Relaxed structures from a DFT study of B at the coherent interface of Rh(111) with Ru(0001)

They can include metastable forms and reference structures, such as a clean host or a free molecule. Learned potentials proposed many of the starting structures, and made any amorphous part.

A periodic cell (BRh84Ru48), relaxed in r2SCAN with the first 24 atoms held:
133
Lattice="8.0618 4.6545 0 -8.0618 4.6545 0 1.3436 -0.7757 23.9322" pbc="T T T"
Ru -1.354 2.332 19.419
Ru 1.334 2.332 19.419
Ru 4.021 2.332 19.419
Ru -5.385 4.658 19.419
Ru -2.697 4.659 19.419
Ru -0.01 4.659 19.419
Ru 2.677 4.659 19.419
Ru 5.365 4.659 19.419
Ru 8.052 4.659 19.419
Ru -1.354 6.986 19.419
Ru 1.334 6.986 19.419
Ru 4.021 6.986 19.419
Rh -0.01 1.556 21.583
Rh 2.678 1.556 21.583
Rh -6.728 3.884 21.583
Rh -4.041 3.883 21.583
Rh -1.354 3.883 21.583
Rh 1.334 3.883 21.583
Rh 4.021 3.883 21.583
Rh 6.708 3.884 21.583
Rh -2.697 6.21 21.583
Rh -0.01 6.21 21.583
Rh 2.677 6.21 21.583
Rh 5.365 6.21 21.583
Rh -1.354 0.782 2.06
Rh 1.333 0.782 2.06
Rh -2.699 3.109 2.061
Rh -0.01 3.108 2.06
Rh 2.678 3.109 2.061
Rh 5.366 3.108 2.06
Rh -4.042 5.438 2.06
Rh -1.355 5.435 2.06
Rh 1.334 5.435 2.06
Rh 4.021 5.438 2.06
Rh -0.01 7.762 2.061
Rh 2.675 7.763 2.06
Rh -4.044 2.336 4.248
Rh -1.357 2.337 4.244
Rh 1.336 2.337 4.244
Rh 4.024 2.336 4.249
Rh -5.384 4.662 4.247
Rh -2.7 4.665 4.248
Rh -0.01 4.664 4.248
Rh 2.679 4.665 4.248
Rh 5.363 4.662 4.247
Rh 8.052 4.659 4.244
Rh -1.355 6.987 4.249
Rh 1.334 6.987 4.248
Rh -2.704 1.571 6.43
Rh -0.01 1.561 6.409
Rh 2.684 1.571 6.43
Rh -4.045 3.891 6.443
Rh -1.366 3.89 6.429
Rh 1.346 3.89 6.429
Rh 4.025 3.891 6.443
Rh 6.713 3.877 6.43
Rh -2.697 6.216 6.44
Rh -0.01 6.21 6.443
Rh 2.677 6.216 6.439
Rh 1.328 8.532 6.429
Rh 1.423 0.733 8.571
Rh -2.717 3.122 8.634
Rh 2.699 3.122 8.634
Rh 5.365 3.095 8.648
Rh -0.009 3.211 8.569
Rh -4.026 5.444 8.647
Rh -1.365 5.444 8.647
Rh 1.347 5.445 8.647
Rh 4.008 5.445 8.646
Rh 6.619 5.386 8.571
Rh -0.01 7.742 8.634
Rh 2.678 7.749 8.647
B -0.01 1.557 9.736
Rh 4.031 2.326 10.885
Rh -1.44 2.384 10.937
Rh 1.418 2.384 10.937
Rh -5.362 4.648 10.894
Rh 5.34 4.648 10.895
Rh 8.051 4.562 10.938
Rh -2.696 4.675 10.885
Rh -0.011 4.688 10.894
Rh 2.674 4.675 10.885
Rh -1.367 6.984 10.886
Rh 1.345 6.984 10.885
Rh 4.01 6.981 10.885
Ru -0.009 1.561 13.085
Ru 2.685 1.554 13.063
Ru -6.716 3.887 13.063
Ru -4.04 3.89 13.061
Ru -1.348 3.898 13.063
Ru 1.331 3.899 13.063
Ru 4.023 3.889 13.061
Ru 6.7 3.887 13.063
Ru -2.696 6.216 13.059
Ru -0.009 6.215 13.06
Ru 2.679 6.216 13.058
Ru 5.359 6.209 13.063
Ru -0.009 0.005 15.176
Ru -4.041 2.334 15.17
Ru -1.354 2.335 15.176
Ru 1.335 2.335 15.176
Ru 4.022 2.334 15.171
Ru -5.382 4.66 15.184
Ru -2.696 4.661 15.171
Ru -0.01 4.663 15.184
Ru 2.677 4.662 15.171
Ru 5.363 4.66 15.184
Ru -1.353 6.988 15.17
Ru 1.335 6.988 15.17
Ru -2.697 1.561 17.308
Ru -0.009 1.56 17.314
Ru 2.68 1.561 17.308
Ru -6.727 3.885 17.308
Ru -4.038 3.886 17.309
Ru -1.354 3.887 17.309
Ru 1.337 3.887 17.308
Ru 4.021 3.887 17.31
Ru 6.71 3.886 17.308
Ru -2.696 6.214 17.309
Ru -0.009 6.216 17.309
Ru 2.678 6.214 17.309
Rh -1.354 0.783 23.807
Rh 1.333 0.783 23.807
Rh 4.02 0.783 23.807
Rh -5.386 3.11 23.807
Rh -2.699 3.11 23.807
Rh -0.011 3.11 23.807
Rh 2.677 3.11 23.807
Rh 5.364 3.11 23.807
Rh 8.051 3.11 23.807
Rh -1.355 5.438 23.807
Rh 1.333 5.436 23.807
Rh 4.02 5.437 23.807

A periodic cell (BRh84Ru48), relaxed in r2SCAN with the first 24 atoms held:
133
Lattice="8.0618 4.6545 0 -8.0618 4.6545 0 1.3436 -0.7757 23.9322" pbc="T T T"
Ru -1.354 2.332 19.419
Ru 1.334 2.332 19.419
Ru 4.021 2.332 19.419
Ru -5.385 4.658 19.419
Ru -2.697 4.659 19.419
Ru -0.01 4.659 19.419
Ru 2.677 4.659 19.419
Ru 5.365 4.659 19.419
Ru 8.052 4.659 19.419
Ru -1.354 6.986 19.419
Ru 1.334 6.986 19.419
Ru 4.021 6.986 19.419
Rh -0.01 1.556 21.583
Rh 2.678 1.556 21.583
Rh -6.728 3.884 21.583
Rh -4.041 3.883 21.583
Rh -1.354 3.883 21.583
Rh 1.334 3.883 21.583
Rh 4.021 3.883 21.583
Rh 6.708 3.884 21.583
Rh -2.697 6.21 21.583
Rh -0.01 6.21 21.583
Rh 2.677 6.21 21.583
Rh 5.365 6.21 21.583
Rh 1.331 0.783 2.056
Rh -2.696 3.108 2.059
Rh -0.011 3.111 2.061
Rh 2.677 3.11 2.06
Rh 5.365 3.111 2.061
Rh -4.039 5.437 2.056
Rh -1.352 5.436 2.061
Rh 1.333 5.434 2.061
Rh 4.021 5.434 2.061
Rh 6.705 5.436 2.061
Rh -0.012 7.762 2.059
Rh 2.677 7.76 2.056
Rh -0.017 0.017 4.241
Rh 1.321 2.335 4.241
Rh 4.033 2.336 4.241
Rh -5.385 4.662 4.224
Rh -2.691 4.671 4.242
Rh 1.339 6.978 4.242
Rh 4.015 6.978 4.242
Rh -1.359 2.337 4.253
Rh -0.01 4.662 4.251
Rh 2.677 4.656 4.253
Rh 5.364 4.662 4.251
Rh -1.349 6.992 4.253
Rh -0.032 1.573 6.445
Rh 2.677 1.657 6.381
Rh -3.955 3.838 6.382
Rh -2.675 6.227 6.445
Rh 2.677 6.19 6.446
Rh 1.247 8.493 6.382
Rh -1.343 3.894 6.457
Rh 1.322 3.892 6.457
Rh 4.032 3.892 6.457
Rh 6.697 3.894 6.457
Rh -0.008 6.201 6.457
Rh 5.362 6.201 6.457
B -5.384 4.661 7.565
Rh 1.246 0.829 8.736
Rh -2.674 3.094 8.666
Rh -0.008 3.122 8.654
Rh 2.678 3.133 8.666
Rh 5.364 3.122 8.654
Rh -1.342 5.428 8.655
Rh 1.322 5.429 8.655
Rh 4.033 5.429 8.655
Rh 6.696 5.428 8.655
Rh -3.953 5.484 8.736
Rh -0.033 7.749 8.667
Rh 2.677 7.665 8.738
Rh -4.032 2.333 10.91
Rh -1.351 2.33 10.898
Rh 1.338 2.34 10.91
Rh 4.014 2.34 10.91
Rh -5.385 4.66 10.928
Rh -2.694 4.65 10.91
Rh -0.01 4.659 10.898
Rh 2.676 4.663 10.897
Rh 5.363 4.659 10.898
Rh 8.047 4.65 10.91
Rh -1.358 6.985 10.898
Rh 1.323 6.987 10.91
Ru -2.692 1.557 13.064
Ru -0.009 1.561 13.064
Ru 2.679 1.565 13.066
Ru -6.73 3.886 13.066
Ru -4.036 3.886 13.066
Ru -1.347 3.887 13.063
Ru 1.334 3.893 13.064
Ru 4.023 3.893 13.063
Ru 6.704 3.887 13.063
Ru -2.696 6.216 13.064
Ru -0.012 6.211 13.063
Ru 2.679 6.215 13.064
Ru -0.011 0.006 15.174
Ru -4.039 2.333 15.174
Ru -1.353 2.333 15.175
Ru 1.334 2.334 15.174
Ru 4.021 2.334 15.174
Ru -5.384 4.66 15.175
Ru -2.696 4.66 15.174
Ru -0.009 4.66 15.177
Ru 2.678 4.661 15.175
Ru 5.365 4.661 15.177
Ru -1.353 6.988 15.175
Ru 1.333 6.987 15.174
Ru -2.696 1.56 17.309
Ru -0.008 1.559 17.309
Ru 2.679 1.56 17.309
Ru -6.727 3.887 17.309
Ru -4.039 3.887 17.309
Ru -1.353 3.886 17.31
Ru 1.335 3.887 17.309
Ru 4.022 3.887 17.31
Ru 6.71 3.887 17.31
Ru -2.696 6.214 17.309
Ru -0.009 6.214 17.31
Ru 2.679 6.214 17.31
Rh -1.356 0.783 23.806
Rh 1.332 0.783 23.807
Rh 4.02 0.783 23.807
Rh -5.385 3.11 23.807
Rh -2.698 3.11 23.807
Rh -0.011 3.111 23.807
Rh 2.676 3.109 23.806
Rh 5.364 3.109 23.806
Rh 8.052 3.111 23.806
Rh -1.353 5.438 23.807
Rh 1.334 5.437 23.806
Rh 4.02 5.436 23.807

A periodic cell (BRh84Ru48), relaxed in r2SCAN with the first 24 atoms held:
133
Lattice="8.0618 4.6545 0 -8.0618 4.6545 0 1.3436 -0.7757 23.9322" pbc="T T T"
Ru -1.354 2.332 19.419
Ru 1.334 2.332 19.419
Ru 4.021 2.332 19.419
Ru -5.385 4.658 19.419
Ru -2.697 4.659 19.419
Ru -0.01 4.659 19.419
Ru 2.677 4.659 19.419
Ru 5.365 4.659 19.419
Ru 8.052 4.659 19.419
Ru -1.354 6.986 19.419
Ru 1.334 6.986 19.419
Ru 4.021 6.986 19.419
Rh -0.01 1.556 21.583
Rh 2.678 1.556 21.583
Rh -6.728 3.884 21.583
Rh -4.041 3.883 21.583
Rh -1.354 3.883 21.583
Rh 1.334 3.883 21.583
Rh 4.021 3.883 21.583
Rh 6.708 3.884 21.583
Rh -2.697 6.21 21.583
Rh -0.01 6.21 21.583
Rh 2.677 6.21 21.583
Rh 5.365 6.21 21.583
Rh -1.354 0.781 2.059
Rh 1.333 0.781 2.059
Rh -2.699 3.109 2.058
Rh -0.011 3.108 2.059
Rh 2.677 3.108 2.058
Rh 5.365 3.109 2.059
Rh -4.041 5.436 2.059
Rh -1.354 5.435 2.059
Rh 1.333 5.434 2.059
Rh 4.02 5.435 2.059
Rh -0.01 7.762 2.058
Rh 2.677 7.762 2.059
Rh -0.01 0.007 4.246
Rh -4.044 2.335 4.244
Rh -1.356 2.335 4.247
Rh 1.333 2.334 4.245
Rh 4.022 2.335 4.247
Rh -5.385 4.661 4.246
Rh -2.699 4.663 4.245
Rh -0.012 4.659 4.245
Rh 2.678 4.659 4.244
Rh 5.365 4.664 4.245
Rh -1.352 6.989 4.244
Rh 1.333 6.987 4.247
Rh -2.701 1.561 6.435
Rh -0.013 1.562 6.427
Rh 2.68 1.562 6.427
Rh -6.729 3.884 6.427
Rh -4.038 3.886 6.431
Rh -1.357 3.891 6.435
Rh 1.333 3.891 6.43
Rh 4.022 3.89 6.435
Rh 6.705 3.885 6.431
Rh -2.695 6.216 6.435
Rh -0.012 6.212 6.435
Rh 2.678 6.212 6.435
Rh -1.361 0.79 8.612
Rh 1.333 0.782 8.595
Rh -2.699 3.111 8.629
Rh -0.021 3.112 8.611
Rh 2.689 3.112 8.611
Rh 5.368 3.111 8.629
Rh -4.033 5.444 8.612
Rh -1.353 5.437 8.627
Rh 1.334 5.433 8.629
Rh 4.021 5.437 8.626
Rh -0.006 7.754 8.612
Rh 2.674 7.753 8.612
Rh 1.333 2.473 10.756
Rh -5.265 4.592 10.758
Rh 7.932 4.592 10.758
Rh -1.379 2.349 10.856
Rh 4.045 2.349 10.856
Rh -2.673 4.667 10.88
Rh -0.028 4.679 10.88
Rh 2.694 4.68 10.879
Rh 5.339 4.667 10.88
Rh -1.362 6.964 10.88
Rh 1.333 6.96 10.856
Rh 4.028 6.963 10.88
B 1.334 0.784 11.778
Ru -2.686 1.568 13.047
Ru -1.352 3.877 13.047
Ru 4.023 3.877 13.047
Ru -2.706 6.222 13.048
Ru 0.001 6.222 13.048
Ru 2.669 6.221 13.047
Ru -0.064 1.595 13.099
Ru 2.734 1.595 13.098
Ru -4.03 3.883 13.051
Ru 1.335 3.9 13.051
Ru 6.7 3.883 13.051
Ru 1.336 8.477 13.099
Ru -1.366 2.342 15.206
Ru 1.334 2.345 15.18
Ru 4.034 2.341 15.206
Ru -5.374 4.656 15.179
Ru -2.695 4.662 15.166
Ru -0.011 4.662 15.166
Ru 2.679 4.662 15.166
Ru 5.363 4.662 15.166
Ru 8.042 4.656 15.179
Ru -1.353 6.986 15.167
Ru 1.334 6.972 15.206
Ru 4.021 6.987 15.166
Ru -2.701 1.558 17.309
Ru -0.008 1.559 17.307
Ru 2.678 1.559 17.307
Ru -6.727 3.887 17.306
Ru -4.038 3.886 17.311
Ru -1.353 3.892 17.309
Ru 1.335 3.889 17.311
Ru 4.023 3.892 17.308
Ru 6.707 3.886 17.311
Ru -2.692 6.213 17.309
Ru -0.012 6.211 17.309
Ru 2.682 6.211 17.309
Rh -1.355 0.783 23.806
Rh 1.332 0.783 23.808
Rh 4.02 0.783 23.807
Rh -5.385 3.109 23.807
Rh -2.699 3.11 23.806
Rh -0.011 3.11 23.805
Rh 2.676 3.11 23.806
Rh 5.364 3.11 23.805
Rh 8.051 3.11 23.806
Rh -1.354 5.437 23.806
Rh 1.333 5.437 23.806
Rh 4.02 5.437 23.806

A periodic cell (BRh83Ru48), relaxed in r2SCAN with the first 24 atoms held:
132
Lattice="8.0618 4.6545 0 -8.0618 4.6545 0 1.3436 -0.7757 23.9322" pbc="T T T"
Ru -1.354 2.332 19.419
Ru 1.334 2.332 19.419
Ru 4.021 2.332 19.419
Ru -5.385 4.658 19.419
Ru -2.697 4.659 19.419
Ru -0.01 4.659 19.419
Ru 2.677 4.659 19.419
Ru 5.365 4.659 19.419
Ru 8.052 4.659 19.419
Ru -1.354 6.986 19.419
Ru 1.334 6.986 19.419
Ru 4.021 6.986 19.419
Rh -0.01 1.556 21.583
Rh 2.678 1.556 21.583
Rh -6.728 3.884 21.583
Rh -4.041 3.883 21.583
Rh -1.354 3.883 21.583
Rh 1.334 3.883 21.583
Rh 4.021 3.883 21.583
Rh 6.708 3.884 21.583
Rh -2.697 6.21 21.583
Rh -0.01 6.21 21.583
Rh 2.677 6.21 21.583
Rh 5.365 6.21 21.583
Rh 1.339 0.774 2.081
Rh -2.697 3.104 2.075
Rh -0.009 3.103 2.069
Rh 2.679 3.104 2.07
Rh 5.365 3.109 2.082
Rh -4.04 5.431 2.069
Rh -1.354 5.431 2.069
Rh 1.329 5.428 2.081
Rh 4.02 5.432 2.069
Rh 6.709 5.432 2.069
Rh -0.011 7.758 2.07
Rh 2.677 7.757 2.069
Rh -4.039 2.332 4.263
Rh -1.355 2.332 4.263
Rh 1.334 2.333 4.263
Rh 4.019 2.324 4.265
Rh -5.383 4.656 4.266
Rh -2.697 4.654 4.264
Rh -0.011 4.656 4.266
Rh 2.682 4.658 4.264
Rh 5.365 4.657 4.264
Rh 8.048 4.658 4.264
Rh -1.351 6.979 4.265
Rh 1.335 6.988 4.263
Rh -0.01 1.57 6.449
Rh 2.678 6.224 6.449
Rh 2.676 1.548 6.458
Rh -2.697 1.582 6.45
Rh -6.729 3.885 6.459
Rh -4.02 3.875 6.479
Rh -1.374 3.875 6.479
Rh 1.335 3.884 6.459
Rh 4.028 3.874 6.456
Rh 6.702 3.874 6.456
Rh -2.697 6.193 6.462
Rh -0.008 6.202 6.458
Rh -1.307 0.774 8.591
Rh 1.333 0.761 8.648
Rh -5.355 3.118 8.633
Rh -0.036 3.119 8.633
Rh 5.365 3.077 8.644
Rh -4.022 5.4 8.641
Rh -1.37 5.401 8.641
Rh 1.337 5.416 8.648
Rh 3.976 5.428 8.591
Rh 2.668 3.073 8.656
Rh 0.002 7.729 8.656
B -2.697 1.939 9.461
Rh 0.009 0 10.885
Rh 1.332 2.332 10.881
Rh 4.023 2.349 10.879
Rh -4.086 2.387 10.889
Rh -1.308 2.387 10.889
Rh -5.376 4.678 10.871
Rh -2.697 4.689 10.867
Rh -0.018 4.679 10.87
Rh 2.657 4.655 10.886
Rh 5.365 4.656 10.878
Rh -1.355 7.003 10.878
Rh 1.336 6.986 10.881
Ru 2.679 1.564 13.048
Ru 4.024 3.898 13.04
Ru 6.709 3.898 13.04
Ru -2.695 6.205 13.038
Ru -0.008 6.218 13.049
Ru -2.695 1.566 13.071
Ru -0.006 1.556 13.064
Ru -6.724 3.89 13.05
Ru -4.038 3.895 13.054
Ru -1.352 3.895 13.054
Ru 1.333 3.89 13.051
Ru 2.677 6.21 13.063
Ru -4.041 2.335 15.169
Ru -1.353 2.335 15.169
Ru 1.335 2.333 15.161
Ru 4.024 2.336 15.157
Ru -5.382 4.662 15.163
Ru -2.697 4.663 15.174
Ru -0.01 4.663 15.162
Ru 2.678 4.657 15.171
Ru 5.365 4.661 15.166
Ru 8.052 4.657 15.171
Ru -1.355 6.991 15.156
Ru 1.334 6.988 15.161
Ru -2.696 1.559 17.307
Ru -0.007 1.56 17.304
Ru 2.68 1.561 17.304
Ru -6.727 3.886 17.304
Ru -4.041 3.887 17.303
Ru -1.351 3.888 17.303
Ru 1.334 3.886 17.304
Ru 4.023 3.885 17.302
Ru 6.709 3.884 17.302
Ru -2.696 6.216 17.303
Ru -0.01 6.215 17.304
Ru 2.678 6.215 17.304
Rh 1.335 0.779 23.814
Rh 4.02 0.78 23.814
Rh -2.697 3.107 23.814
Rh -0.011 3.107 23.814
Rh 2.677 3.107 23.813
Rh 5.365 3.107 23.814
Rh 8.051 3.107 23.814
Rh -1.354 5.435 23.814
Rh 1.333 5.434 23.814
Rh 4.019 5.434 23.814
Rh 6.708 5.435 23.814
Rh 2.677 7.762 23.814

A periodic cell (BRh83Ru48), relaxed in r2SCAN with the first 24 atoms held:
132
Lattice="8.0618 4.6545 0 -8.0618 4.6545 0 1.3436 -0.7757 23.9322" pbc="T T T"
Ru -1.354 2.332 19.419
Ru 1.334 2.332 19.419
Ru 4.021 2.332 19.419
Ru -5.385 4.658 19.419
Ru -2.697 4.659 19.419
Ru -0.01 4.659 19.419
Ru 2.677 4.659 19.419
Ru 5.365 4.659 19.419
Ru 8.052 4.659 19.419
Ru -1.354 6.986 19.419
Ru 1.334 6.986 19.419
Ru 4.021 6.986 19.419
Rh -0.01 1.556 21.583
Rh 2.678 1.556 21.583
Rh -6.728 3.884 21.583
Rh -4.041 3.883 21.583
Rh -1.354 3.883 21.583
Rh 1.334 3.883 21.583
Rh 4.021 3.883 21.583
Rh 6.708 3.884 21.583
Rh -2.697 6.21 21.583
Rh -0.01 6.21 21.583
Rh 2.677 6.21 21.583
Rh 5.365 6.21 21.583
Rh -1.352 0.781 2.072
Rh 1.336 0.78 2.074
Rh -5.382 3.107 2.074
Rh -2.695 3.106 2.072
Rh -0.008 3.107 2.073
Rh 2.68 3.108 2.074
Rh 5.366 3.107 2.073
Rh -4.038 5.434 2.073
Rh -1.351 5.435 2.075
Rh 1.337 5.435 2.073
Rh 4.023 5.434 2.074
Rh -0.008 7.762 2.073
Rh -0.007 0.005 4.264
Rh -1.349 2.334 4.265
Rh 1.337 2.333 4.266
Rh 4.022 2.333 4.267
Rh -5.386 4.663 4.263
Rh -2.696 4.66 4.265
Rh -0.006 4.661 4.266
Rh 2.674 4.657 4.276
Rh 5.365 4.658 4.263
Rh -1.351 6.983 4.265
Rh 1.335 6.986 4.267
Rh 4.021 6.986 4.263
Rh -2.691 1.56 6.44
Rh -4.052 3.885 6.441
Rh 6.703 3.874 6.441
Rh -0.008 1.562 6.459
Rh 2.681 1.561 6.462
Rh -6.731 3.89 6.462
Rh -1.348 3.883 6.458
Rh 1.335 3.885 6.467
Rh 4.031 3.889 6.466
Rh -2.694 6.206 6.462
Rh -0.004 6.211 6.461
Rh 2.687 6.217 6.466
Rh -1.283 0.772 8.643
Rh -5.393 3.12 8.646
Rh 5.373 3.091 8.647
Rh -2.669 3.17 8.64
Rh 1.351 0.795 8.667
Rh 0.009 3.116 8.678
Rh 2.69 3.116 8.659
Rh -4.037 5.434 8.659
Rh -1.33 5.438 8.667
Rh 1.35 5.438 8.659
Rh 4.022 5.433 8.653
Rh -0.008 7.761 8.658
B -2.317 1.775 10.065
Rh -0.008 0.04 10.906
Rh 1.293 2.327 10.895
Rh 3.998 2.312 10.882
Rh -4.063 2.367 10.923
Rh -5.398 4.648 10.892
Rh -2.665 4.641 10.905
Rh -0.035 4.625 10.895
Rh 2.651 4.643 10.895
Rh 5.385 4.622 10.924
Rh -1.37 6.979 10.892
Rh 1.305 6.976 10.882
Ru -0.037 1.579 13.047
Ru -1.348 3.852 13.049
Ru 1.325 3.881 13.046
Ru -2.665 1.576 13.065
Ru 2.679 1.556 13.053
Ru -4.03 3.888 13.052
Ru 4.014 3.88 13.052
Ru 6.716 3.892 13.053
Ru -2.701 6.217 13.052
Ru -0.011 6.216 13.053
Ru 2.669 6.21 13.051
Ru 1.336 8.534 13.052
Ru -0.008 0.008 15.166
Ru -4.039 2.332 15.163
Ru -1.352 2.334 15.164
Ru 1.33 2.331 15.16
Ru 4.02 2.333 15.166
Ru -5.384 4.659 15.161
Ru -2.693 4.66 15.166
Ru -0.014 4.658 15.16
Ru 2.675 4.658 15.171
Ru 5.365 4.661 15.162
Ru -1.354 6.988 15.16
Ru 1.333 6.986 15.166
Ru -2.696 1.559 17.308
Ru -0.009 1.56 17.305
Ru 2.68 1.558 17.306
Ru -6.725 3.885 17.306
Ru -4.039 3.886 17.297
Ru -1.351 3.886 17.306
Ru 1.333 3.885 17.296
Ru 4.021 3.885 17.306
Ru 6.709 3.886 17.297
Ru -2.696 6.215 17.307
Ru -0.009 6.215 17.306
Ru 2.677 6.214 17.306
Rh -1.352 0.781 23.812
Rh 1.335 0.783 23.814
Rh 4.022 0.782 23.815
Rh -5.384 3.109 23.814
Rh -2.696 3.109 23.814
Rh -0.009 3.11 23.814
Rh 2.679 3.11 23.814
Rh 5.365 3.109 23.815
Rh 8.053 3.109 23.814
Rh -1.352 5.436 23.815
Rh 1.335 5.436 23.814
Rh 4.022 5.437 23.815

A slab (BRh84Ru48), relaxed in r2SCAN with the first 24 atoms held:
133
Lattice="8.0618 4.6545 0 -8.0618 4.6545 0 0 0 34.64" pbc="T T F"
Ru -0.002 0.003 12.831
Ru -4.033 2.33 12.831
Ru -1.346 2.33 12.831
Ru 1.341 2.33 12.831
Ru 4.029 2.33 12.831
Ru -5.377 4.657 12.831
Ru -2.689 4.657 12.831
Ru -0.002 4.657 12.831
Ru 2.685 4.657 12.831
Ru 5.372 4.657 12.831
Ru -1.346 6.984 12.831
Ru 1.341 6.984 12.831
Rh -2.69 1.555 14.995
Rh -0.002 1.554 14.995
Rh 2.685 1.555 14.995
Rh -6.721 3.882 14.995
Rh -4.033 3.881 14.995
Rh -1.346 3.881 14.995
Rh 1.341 3.881 14.995
Rh 4.029 3.881 14.995
Rh 6.716 3.882 14.995
Rh -2.689 6.209 14.995
Rh -0.002 6.209 14.995
Rh 2.685 6.209 14.995
Ru -2.688 1.555 6.505
Ru 0 1.555 6.505
Ru 2.687 1.555 6.505
Ru -6.718 3.882 6.505
Ru -4.031 3.882 6.505
Ru -1.344 3.882 6.505
Ru 1.343 3.882 6.505
Ru 4.03 3.882 6.505
Ru 6.718 3.882 6.505
Ru -2.688 6.21 6.505
Ru 0 6.21 6.505
Ru 2.687 6.21 6.505
Ru -0.001 0.003 8.566
Ru -4.032 2.33 8.566
Ru -1.345 2.33 8.565
Ru 1.342 2.33 8.566
Ru 4.03 2.33 8.566
Ru -5.376 4.658 8.566
Ru -2.688 4.657 8.566
Ru -0.001 4.658 8.566
Ru 2.686 4.657 8.566
Ru 5.373 4.657 8.566
Ru -1.345 6.985 8.566
Ru 1.342 6.985 8.566
Ru -2.69 1.554 10.712
Ru -0.003 1.554 10.712
Ru 2.684 1.554 10.712
Ru -6.721 3.881 10.712
Ru -4.034 3.881 10.712
Ru -1.346 3.881 10.712
Ru 1.341 3.881 10.712
Ru 4.028 3.881 10.712
Ru 6.715 3.881 10.712
Ru -2.69 6.208 10.712
Ru -0.003 6.208 10.712
Ru 2.684 6.208 10.712
Rh -1.346 0.778 17.224
Rh 1.341 0.778 17.224
Rh -5.378 3.105 17.224
Rh -2.691 3.105 17.225
Rh -0.003 3.105 17.224
Rh 2.685 3.105 17.223
Rh 5.372 3.105 17.225
Rh -4.034 5.433 17.223
Rh -1.347 5.432 17.226
Rh 1.341 5.431 17.225
Rh 4.028 5.432 17.225
Rh -0.003 7.759 17.224
Rh -1.349 2.328 19.418
Rh 1.339 2.329 19.417
Rh 4.026 2.328 19.418
Rh -5.379 4.655 19.417
Rh -2.692 4.655 19.418
Rh -0.005 4.656 19.419
Rh 2.683 4.656 19.418
Rh 5.37 4.655 19.419
Rh 8.056 4.655 19.417
Rh -1.349 6.982 19.419
Rh 1.339 6.982 19.418
Rh 4.026 6.982 19.419
Rh -0.007 1.552 21.609
Rh 2.683 1.552 21.609
Rh -4.034 3.877 21.611
Rh -1.349 3.879 21.614
Rh 1.338 3.882 21.611
Rh 4.025 3.879 21.614
Rh 6.71 3.878 21.612
Rh -2.693 6.205 21.614
Rh -0.006 6.207 21.614
Rh 2.682 6.207 21.614
Rh 5.369 6.205 21.615
Rh 1.338 8.532 21.609
Rh -1.357 0.784 23.811
Rh 1.337 0.775 23.795
Rh -2.696 3.103 23.827
Rh -0.018 3.104 23.81
Rh 2.692 3.103 23.81
Rh 5.369 3.103 23.827
Rh -4.032 5.439 23.81
Rh -1.351 5.429 23.819
Rh 1.337 5.427 23.826
Rh 4.023 5.429 23.819
Rh -0.002 7.747 23.81
Rh 2.676 7.746 23.81
Rh -1.356 2.329 26.019
Rh 4.028 2.329 26.02
Rh 1.336 2.392 25.955
Rh -5.325 4.621 25.955
Rh -0.011 4.649 26.006
Rh 2.686 4.649 26.006
Rh 7.999 4.622 25.956
Rh -2.695 4.66 26.006
Rh 5.369 4.659 26.006
Rh -1.345 6.979 26.006
Rh 1.336 6.974 26.019
Rh 4.018 6.979 26.006
B 1.337 0.776 27.256
Rh -4.028 3.868 28.175
Rh -1.354 3.899 28.163
Rh 1.333 3.891 28.175
Rh 4.02 3.9 28.163
Rh 6.693 3.867 28.176
Rh -2.677 6.191 28.163
Rh -0.032 6.191 28.162
Rh 2.697 6.191 28.162
Rh 5.343 6.19 28.162
Rh -0.122 1.613 28.359
Rh 2.788 1.613 28.365
Rh 1.333 8.402 28.359
